Relaxed point defects in In4Sn3O12 (P-1)

Each is one defect in a periodic cell, named by the atoms that it adds and removes. Nearby atoms may have rearranged, and its site needn't be the most stable one. Unless it was free, the lattice is the bulk crystal's, which may come from another functional.

One interstitial Br atom (BrIn24O72Sn18, charge -1), loosely relaxed in r2SCAN:
115
Lattice="-7.188 6.1931 -0.0089 2.095 2.4184 -12.0969 -11.3366 -6.1998 -0.0057" pbc="T T T"
O -10.958 3.178 -11.72
O -8.83 4.774 -11.73
O -2.637 4.938 -11.669
O -10.103 -2.905 -11.594
O -4.753 3.375 -11.633
O -7.653 -2.101 -11.537
In -12.831 4.112 -11.538
In -6.701 4.202 -11.452
In -0.611 4.271 -11.462
Br -9.03 0.064 -11.255
Sn -4.725 1.289 -11.005
Sn -5.811 7.49 -11.012
O -0.723 1.459 -10.904
O -13.178 1.682 -10.911
O -6.724 1.778 -10.945
Sn -11.171 1.348 -10.715
O -4.477 -0.61 -10.245
O -5.471 5.647 -10.184
O -11.246 -0.541 -10.064
In -9.783 4.416 -9.888
In -3.588 4.394 -9.875
In -8.649 -1.964 -9.733
O -15.858 2.07 -9.565
O -3.505 2.113 -9.609
O -9.684 2.285 -9.502
O -1.442 3.75 -9.389
O -7.48 3.856 -9.421
O -6.441 -2.365 -9.279
Sn -13.903 1.819 -8.989
Sn -7.69 1.832 -9.04
Sn -1.541 1.783 -9.034
O -14.18 -0.174 -8.558
O -9.08 6.013 -8.625
O -8.063 -0.141 -8.511
O -5.811 1.299 -8.508
O 0.349 1.331 -8.49
O -11.97 1.436 -8.544
In -6.514 5.405 -8.294
In -11.788 -0.851 -8.163
In -5.506 -0.807 -8.241
O -9.853 -1.99 -7.98
O -4.653 4.174 -7.987
O -10.847 4.248 -7.942
In -9.626 -3.945 -7.192
In -4.429 2.233 -7.215
In -10.591 2.29 -7.203
O -2.264 2.002 -7.082
O -14.654 2.129 -7.112
O -8.421 2.136 -7.121
Sn -14.869 -0.744 -6.687
Sn -2.496 -0.653 -6.678
Sn -8.701 -0.658 -6.644
O -7.672 4.877 -6.594
O -5.341 6.345 -6.574
O -12.866 -1.405 -6.526
O -6.667 -1.317 -6.522
O -10.539 0.195 -6.504
O -4.328 0.184 -6.515
O -11.121 -3.984 -5.594
O -8.828 -2.423 -5.553
O -12.141 2.243 -5.567
O -5.952 2.244 -5.59
O -3.623 3.693 -5.544
O -9.789 3.763 -5.546
Sn -6.792 -3.092 -5.437
Sn -1.613 3.04 -5.407
Sn -7.771 3.111 -5.449
O -14.224 0.335 -5.099
O -1.844 0.286 -4.96
O -8.009 0.404 -5.02
In -6.871 6.329 -4.971
In -5.835 0.166 -4.923
In -12.045 0.183 -4.821
O -11.764 -1.806 -4.176
O -6.618 4.413 -4.164
O -5.612 -1.773 -4.149
In -4.789 3.19 -3.855
In -10.95 3.268 -3.873
In -9.914 -3.013 -3.837
O -16.865 1.016 -3.66
O -7.456 -3.612 -3.555
O -4.451 1.076 -3.615
O -10.633 1.146 -3.516
O -2.131 2.526 -3.475
O -8.366 2.622 -3.526
Sn -14.972 0.547 -3.19
Sn -8.685 0.663 -3.106
Sn -2.575 0.575 -3.04
O -8.826 -1.368 -2.856
O -15.093 -1.49 -2.799
O -13.038 0.375 -2.704
O -10.008 4.767 -2.664
O -6.757 0.249 -2.462
O -0.653 0.19 -2.411
In -12.792 -1.969 -2.275
In -6.64 -1.99 -2.285
In -7.627 4.2 -2.231
O -11.997 3.003 -1.96
O -10.773 -3.307 -1.914
O -5.786 2.965 -1.947
O -11.37 -0.789 -1.289
O -15.68 0.651 -1.301
Sn -11.626 1.138 -1.318
O -9.393 0.884 -1.196
O -3.418 0.857 -1.164
Sn -10.604 -5.168 -1.129
Sn -5.478 1.137 -1.102
In -9.49 -1.482 -0.852
In -15.823 -1.734 -0.708
In -3.518 -1.855 -0.622
O -7.648 -2.471 -0.486
O -5.408 -0.94 -0.464
O -8.633 3.725 -0.458
O -6.446 5.212 -0.48
O -13.779 -2.284 -0.45

One interstitial Br atom (BrIn24O72Sn18, charge +1), loosely relaxed in r2SCAN:
115
Lattice="-7.188 6.1931 -0.0089 2.095 2.4184 -12.0969 -11.3366 -6.1998 -0.0057" pbc="T T T"
O 1.176 3.149 -12.011
O -7.703 -1.441 -11.823
O -10.996 3.427 -11.782
O -8.807 4.877 -11.695
O -4.876 3.345 -11.58
O -2.654 4.879 -11.63
In -0.604 4.171 -11.496
In -12.854 4.289 -11.541
In -6.747 4.284 -11.463
Sn -10.981 1.481 -11.158
Sn -5.764 7.513 -11.114
Br -9.283 -0.741 -10.978
O -13.016 1.641 -10.969
Sn -4.775 1.332 -10.93
O -6.888 1.494 -10.922
O -0.669 1.56 -10.91
O -4.427 -0.534 -10.182
O -5.483 5.699 -10.196
O -11.046 -0.302 -10.141
O -15.665 2.119 -9.868
In -9.745 4.443 -9.883
In -3.644 4.418 -9.85
O -9.649 2.213 -9.746
O -3.414 2.222 -9.627
O -6.259 -2.385 -9.419
O -7.46 3.843 -9.442
O -1.231 3.852 -9.422
In -8.322 -2.106 -9.176
Sn -13.781 1.71 -9.077
Sn -7.703 1.831 -9.056
Sn -1.46 1.859 -9.029
O -14.225 -0.191 -8.559
O -5.752 1.375 -8.61
O -8.989 6.065 -8.611
O 0.452 1.403 -8.495
O -7.976 -0.137 -8.393
O -12.002 1.337 -8.315
In -6.531 5.443 -8.287
In -11.709 -0.799 -8.174
In -5.422 -0.755 -8.234
O -10.766 4.218 -7.98
O -4.685 4.224 -7.959
O -9.883 -1.973 -7.818
O -14.703 2.359 -7.313
O -8.452 2.141 -7.155
In -4.412 2.274 -7.229
O -2.232 2.135 -7.125
In -10.608 2.296 -7.13
In -9.673 -3.956 -7.031
Sn -14.872 -0.724 -6.65
Sn -9.638 5.524 -6.698
O -4.284 0.195 -6.585
O -7.646 4.865 -6.574
O -12.853 -1.334 -6.508
O -6.629 -1.331 -6.535
Sn -8.678 -0.621 -6.518
O -5.338 6.373 -6.475
O -10.492 0.214 -6.415
O -5.951 2.215 -5.639
O -11.13 -3.986 -5.473
O -8.778 -2.44 -5.476
O -12.135 2.25 -5.525
Sn -7.761 3.085 -5.453
O -3.628 3.734 -5.524
O -9.784 3.756 -5.531
Sn -6.781 -3.122 -5.426
Sn -1.624 3.071 -5.404
O -14.237 0.462 -5.081
In -5.802 0.144 -4.961
O -1.871 0.34 -5.016
O -7.972 0.392 -4.937
In -6.893 6.319 -4.855
In -12.045 0.182 -4.842
O -11.783 -1.784 -4.153
O -6.594 4.364 -4.169
O -5.626 -1.775 -4.135
In -9.931 -2.978 -3.794
In -4.768 3.175 -3.838
In -10.947 3.255 -3.838
O -4.476 1.061 -3.655
O -7.408 -3.61 -3.486
O -16.864 1.052 -3.502
O -10.666 1.104 -3.472
O -8.396 2.592 -3.519
O -2.216 2.552 -3.49
Sn -14.927 0.589 -3.091
Sn -2.608 0.574 -3.078
Sn -8.719 0.636 -3.034
O -15.141 -1.433 -2.747
O -8.964 -1.381 -2.736
O -10.005 4.774 -2.668
O -12.986 0.239 -2.568
O -0.635 0.18 -2.616
O -6.812 0.224 -2.391
In -12.81 -1.997 -2.289
In -7.634 4.18 -2.273
In -6.622 -1.975 -2.246
O -10.95 -3.23 -1.917
O -5.784 2.919 -1.931
O -11.983 3.003 -1.938
Sn -10.616 -5.169 -1.292
O -15.686 0.789 -1.189
O -3.47 0.848 -1.205
Sn -11.613 1.145 -1.247
O -9.515 0.815 -1.137
Sn -5.528 1.102 -1.056
In -15.838 -1.836 -0.688
In -9.63 -1.678 -0.73
In -3.522 -1.786 -0.619
O -11.58 -0.845 -0.609
O -6.384 5.228 -0.606
O -13.777 -2.417 -0.498
O -7.606 -2.396 -0.462
O -8.621 3.744 -0.492
O -5.41 -0.903 -0.389

One interstitial Br atom (BrIn24O72Sn18, charge +3), relaxed in r2SCAN:
115
Lattice="-7.188 6.1931 -0.0089 2.095 2.4184 -12.0969 -11.3366 -6.1998 -0.0057" pbc="T T T"
O -10.015 -2.364 -11.855
O -7.679 -1.531 -11.819
O -10.967 3.369 -11.784
O -8.8 4.903 -11.701
O -4.905 3.291 -11.582
O -2.771 4.924 -11.626
In -12.811 4.247 -11.538
In -6.76 4.248 -11.474
In -0.787 4.201 -11.477
Sn -10.962 1.4 -11.164
Br -9.233 -1.032 -10.961
Sn -4.768 1.281 -10.97
O -13 1.582 -10.988
O -0.531 1.81 -11.011
Sn -5.731 7.425 -10.972
O -6.893 1.376 -10.905
O -4.391 -0.567 -10.207
O -10.933 -0.489 -10.206
O -5.492 5.606 -10.156
O -15.639 2.15 -9.891
In -9.721 4.388 -9.905
O -9.63 2.144 -9.782
In -3.673 4.352 -9.823
O -3.409 2.153 -9.645
O -7.478 3.791 -9.456
O -13.358 3.758 -9.429
O -1.338 3.861 -9.399
Sn -13.751 1.644 -9.114
Sn -7.698 1.797 -9.049
Sn -1.454 1.848 -9.039
In -8.162 -2.202 -8.889
O -14.279 -0.204 -8.555
O -5.774 1.307 -8.561
O 0.496 1.376 -8.612
O -8.933 6.044 -8.636
O -8.2 -0.137 -8.524
O -11.933 1.256 -8.44
In -5.32 -0.783 -8.251
In -6.551 5.379 -8.275
In -11.695 -0.855 -8.173
O -10.707 4.189 -7.996
O -4.701 4.169 -7.943
O -9.925 -2.025 -7.807
O -14.71 2.374 -7.364
In -4.413 2.231 -7.206
O -8.461 2.043 -7.127
O -2.21 2.084 -7.122
In -10.631 2.265 -7.148
In -9.71 -3.997 -7.035
Sn -14.89 -0.77 -6.653
Sn -9.615 5.5 -6.694
O -6.689 -1.284 -6.642
O -4.264 0.156 -6.561
O -7.656 4.81 -6.575
O -12.871 -1.359 -6.521
Sn -8.707 -0.53 -6.527
O -5.364 6.345 -6.494
O -10.544 0.204 -6.411
O -12.177 2.243 -5.573
O -5.96 2.218 -5.619
O -11.13 -4.011 -5.47
Sn -6.797 -3.081 -5.453
O -8.773 -2.406 -5.516
O -9.801 3.718 -5.539
O -3.637 3.694 -5.521
Sn -7.792 3.042 -5.43
Sn -1.627 3.064 -5.404
O -14.262 0.434 -5.104
In -5.808 0.159 -4.962
O -1.86 0.295 -4.987
O -7.974 0.416 -4.927
In -6.901 6.295 -4.871
In -12.071 0.172 -4.843
O -11.792 -1.798 -4.159
O -5.653 -1.773 -4.184
O -6.646 4.367 -4.143
In -9.922 -2.941 -3.837
In -10.962 3.245 -3.845
In -4.809 3.186 -3.835
O -4.512 1.072 -3.614
O -7.437 -3.626 -3.523
O -16.888 1.026 -3.479
O -10.685 1.095 -3.476
O -2.207 2.538 -3.494
O -8.43 2.591 -3.485
Sn -14.907 0.569 -3.129
Sn -2.635 0.583 -3.075
Sn -8.738 0.633 -3.029
O -15.174 -1.439 -2.757
O -8.939 -1.381 -2.756
O -10.02 4.777 -2.659
O -12.983 0.204 -2.582
O -0.7 0.202 -2.48
O -6.831 0.22 -2.388
In -12.815 -2.029 -2.284
In -6.633 -1.989 -2.271
In -7.693 4.193 -2.251
O -12 2.988 -1.954
O -10.885 -3.208 -1.931
O -5.831 2.974 -1.904
Sn -10.498 -5.145 -1.441
Sn -11.635 1.118 -1.26
O -15.634 0.736 -1.204
O -3.486 0.883 -1.195
O -9.55 0.762 -1.123
Sn -5.565 1.116 -1.075
In -9.616 -1.667 -0.754
In -15.896 -1.779 -0.703
In -3.518 -1.785 -0.622
O -11.59 -0.917 -0.605
O -13.816 -2.437 -0.504
O -7.606 -2.446 -0.484
O -6.492 5.373 -0.497
O -5.395 -0.902 -0.404
O -8.615 3.748 -0.43

One interstitial Br atom (BrIn24O72Sn18, atomic moments summing to 0.8 μB), loosely relaxed in r2SCAN:
115
Lattice="-7.188 6.1931 -0.0089 2.095 2.4184 -12.0969 -11.3366 -6.1998 -0.0057" pbc="T T T"
O -11.002 3.221 -11.69
O -8.822 4.783 -11.734
O -2.613 4.942 -11.665
O -10.1 -2.914 -11.629
O -7.718 -2.081 -11.579
O -4.744 3.396 -11.635
In -12.842 4.194 -11.525
In -0.59 4.267 -11.452
Br -8.822 -0.133 -11.372
In -6.694 4.229 -11.436
Sn -4.704 1.319 -10.99
Sn -5.805 7.496 -11.043
O -0.714 1.461 -10.897
O -13.18 1.639 -10.916
O -6.707 1.837 -10.931
Sn -11.156 1.331 -10.765
O -4.466 -0.579 -10.239
O -5.467 5.663 -10.187
O -11.041 -0.556 -10.054
In -9.766 4.397 -9.895
In -3.586 4.418 -9.874
In -8.735 -1.997 -9.669
O -9.602 2.201 -9.699
O -15.848 2.069 -9.594
O -3.491 2.151 -9.594
O -1.403 3.777 -9.407
O -7.497 3.869 -9.405
O -6.457 -2.351 -9.345
Sn -13.892 1.827 -9.001
Sn -7.68 1.823 -9.044
Sn -1.524 1.8 -9.026
O -14.156 -0.165 -8.55
O -11.935 1.448 -8.588
O -9.095 6.028 -8.628
O -8.116 -0.155 -8.524
O -5.813 1.283 -8.51
O 0.357 1.334 -8.464
In -5.489 -0.826 -8.255
In -6.51 5.411 -8.285
In -11.794 -0.829 -8.186
O -10.823 4.197 -7.99
O -4.649 4.195 -7.985
O -9.89 -2.022 -7.912
O -8.449 2.148 -7.158
In -4.421 2.239 -7.232
In -10.612 2.274 -7.162
In -9.634 -3.969 -7.137
O -2.255 2.043 -7.086
O -14.65 2.137 -7.125
Sn -14.863 -0.735 -6.672
Sn -9.676 5.523 -6.701
Sn -8.709 -0.672 -6.645
O -4.32 0.162 -6.552
O -7.67 4.878 -6.59
O -12.855 -1.384 -6.518
O -6.671 -1.332 -6.548
O -10.543 0.195 -6.498
O -5.339 6.344 -6.53
O -12.154 2.234 -5.562
O -5.947 2.234 -5.62
O -9.801 3.752 -5.556
O -11.12 -3.997 -5.532
O -8.817 -2.433 -5.528
Sn -7.764 3.104 -5.479
O -3.626 3.706 -5.536
Sn -6.8 -3.099 -5.427
Sn -1.617 3.05 -5.395
O -14.232 0.345 -5.068
In -5.829 0.155 -4.963
O -1.867 0.291 -4.977
O -8.002 0.409 -5.048
In -6.888 6.317 -4.929
In -12.051 0.17 -4.827
O -11.777 -1.802 -4.154
O -5.633 -1.778 -4.158
O -6.607 4.39 -4.173
In -10.962 3.259 -3.869
In -9.919 -3.016 -3.819
In -4.774 3.189 -3.847
O -16.885 0.975 -3.552
O -4.493 1.06 -3.608
O -8.38 2.623 -3.557
O -7.465 -3.623 -3.531
O -10.649 1.134 -3.512
O -2.189 2.537 -3.472
Sn -14.953 0.542 -3.147
Sn -2.608 0.569 -3.059
Sn -8.691 0.672 -3.147
O -8.879 -1.354 -2.863
O -15.106 -1.486 -2.74
O -13.02 0.323 -2.658
O -10.04 4.76 -2.67
O -0.687 0.146 -2.468
O -6.793 0.232 -2.44
In -6.646 -1.99 -2.281
In -7.636 4.171 -2.254
In -12.755 -1.985 -2.243
O -10.893 -3.335 -1.972
O -12.02 3.001 -1.956
O -5.794 2.954 -1.946
Sn -10.607 -5.197 -1.263
Sn -11.667 1.152 -1.274
O -15.662 0.713 -1.246
O -9.392 0.906 -1.211
O -3.416 0.867 -1.171
Sn -5.478 1.128 -1.115
O -11.434 -0.78 -1.039
In -9.426 -1.269 -0.839
In -15.828 -1.767 -0.688
In -3.517 -1.844 -0.623
O -7.663 -2.421 -0.473
O -5.4 -0.932 -0.457
O -8.629 3.729 -0.471
O -6.436 5.232 -0.52
O -13.735 -2.285 -0.408

One interstitial Br atom (BrIn24O72Sn18, charge +2, atomic moments summing to 0.9 μB), loosely relaxed in r2SCAN:
115
Lattice="-7.188 6.1931 -0.0089 2.095 2.4184 -12.0969 -11.3366 -6.1998 -0.0057" pbc="T T T"
O -10.095 -2.835 -11.933
O -7.687 -1.468 -11.832
O -10.981 3.399 -11.77
O -8.804 4.903 -11.696
O -4.901 3.331 -11.58
O -2.714 4.901 -11.631
In -0.699 4.192 -11.488
In -12.829 4.285 -11.537
In -6.751 4.302 -11.469
Sn -10.958 1.433 -11.156
Sn -5.75 7.528 -11.06
Br -9.25 -0.879 -10.969
O -12.995 1.593 -10.984
O -0.631 1.68 -10.953
Sn -4.775 1.32 -10.94
O -6.893 1.428 -10.909
O -4.405 -0.537 -10.189
O -10.971 -0.389 -10.156
O -5.491 5.695 -10.187
O -15.625 2.148 -9.903
In -9.731 4.425 -9.891
O -9.628 2.179 -9.763
In -3.669 4.407 -9.84
O -3.412 2.212 -9.638
O -7.462 3.832 -9.453
O -6.225 -2.4 -9.432
O -1.278 3.871 -9.415
Sn -13.758 1.682 -9.103
In -8.237 -2.168 -9.012
Sn -7.691 1.826 -9.05
Sn -1.459 1.866 -9.035
O -14.242 -0.187 -8.55
O -5.75 1.36 -8.594
O 0.476 1.421 -8.551
O -8.956 6.066 -8.62
O -8.037 -0.14 -8.425
O -11.96 1.309 -8.382
In -6.541 5.438 -8.286
In -11.704 -0.817 -8.171
In -5.382 -0.758 -8.241
O -10.738 4.213 -7.989
O -4.694 4.216 -7.953
O -9.905 -1.981 -7.799
O -14.711 2.407 -7.367
In -4.41 2.267 -7.219
O -8.451 2.115 -7.147
O -2.222 2.132 -7.125
In -10.611 2.289 -7.138
In -9.691 -3.961 -7.024
Sn -14.88 -0.734 -6.65
Sn -9.625 5.52 -6.697
O -6.638 -1.302 -6.559
O -4.271 0.188 -6.579
O -7.646 4.854 -6.574
O -12.858 -1.334 -6.505
Sn -8.689 -0.586 -6.513
O -5.347 6.377 -6.483
O -10.51 0.219 -6.411
O -5.953 2.223 -5.63
O -12.151 2.252 -5.555
O -11.13 -3.991 -5.466
O -8.771 -2.43 -5.488
O -9.79 3.747 -5.535
O -3.634 3.73 -5.52
Sn -6.781 -3.099 -5.435
Sn -7.773 3.074 -5.444
Sn -1.625 3.074 -5.401
O -14.252 0.473 -5.095
In -5.801 0.153 -4.963
O -1.863 0.329 -5.002
O -7.972 0.409 -4.931
In -6.896 6.314 -4.862
In -12.055 0.182 -4.843
O -11.786 -1.786 -4.151
O -6.614 4.373 -4.156
O -5.633 -1.772 -4.148
In -9.925 -2.962 -3.809
In -4.787 3.182 -3.835
In -10.953 3.255 -3.84
O -4.493 1.07 -3.636
O -7.422 -3.609 -3.497
O -16.877 1.04 -3.48
O -10.676 1.108 -3.479
O -8.406 2.596 -3.503
O -2.219 2.553 -3.491
Sn -14.913 0.587 -3.103
Sn -2.622 0.583 -3.077
Sn -8.732 0.641 -3.031
O -15.152 -1.431 -2.746
O -8.96 -1.376 -2.738
O -10.016 4.781 -2.668
O -12.979 0.226 -2.568
O -0.667 0.189 -2.546
O -6.828 0.225 -2.388
In -12.811 -2.01 -2.283
In -6.627 -1.976 -2.254
In -7.659 4.187 -2.267
O -10.926 -3.222 -1.927
O -5.805 2.944 -1.921
O -11.992 2.999 -1.942
Sn -10.547 -5.155 -1.37
O -15.652 0.777 -1.192
O -3.479 0.861 -1.197
Sn -11.624 1.14 -1.241
O -9.534 0.81 -1.129
Sn -5.55 1.11 -1.065
In -15.86 -1.817 -0.695
In -9.625 -1.675 -0.737
In -3.529 -1.775 -0.623
O -11.581 -0.875 -0.603
O -6.419 5.293 -0.575
O -13.786 -2.443 -0.498
O -7.606 -2.413 -0.471
O -8.62 3.788 -0.463
O -5.414 -0.895 -0.395
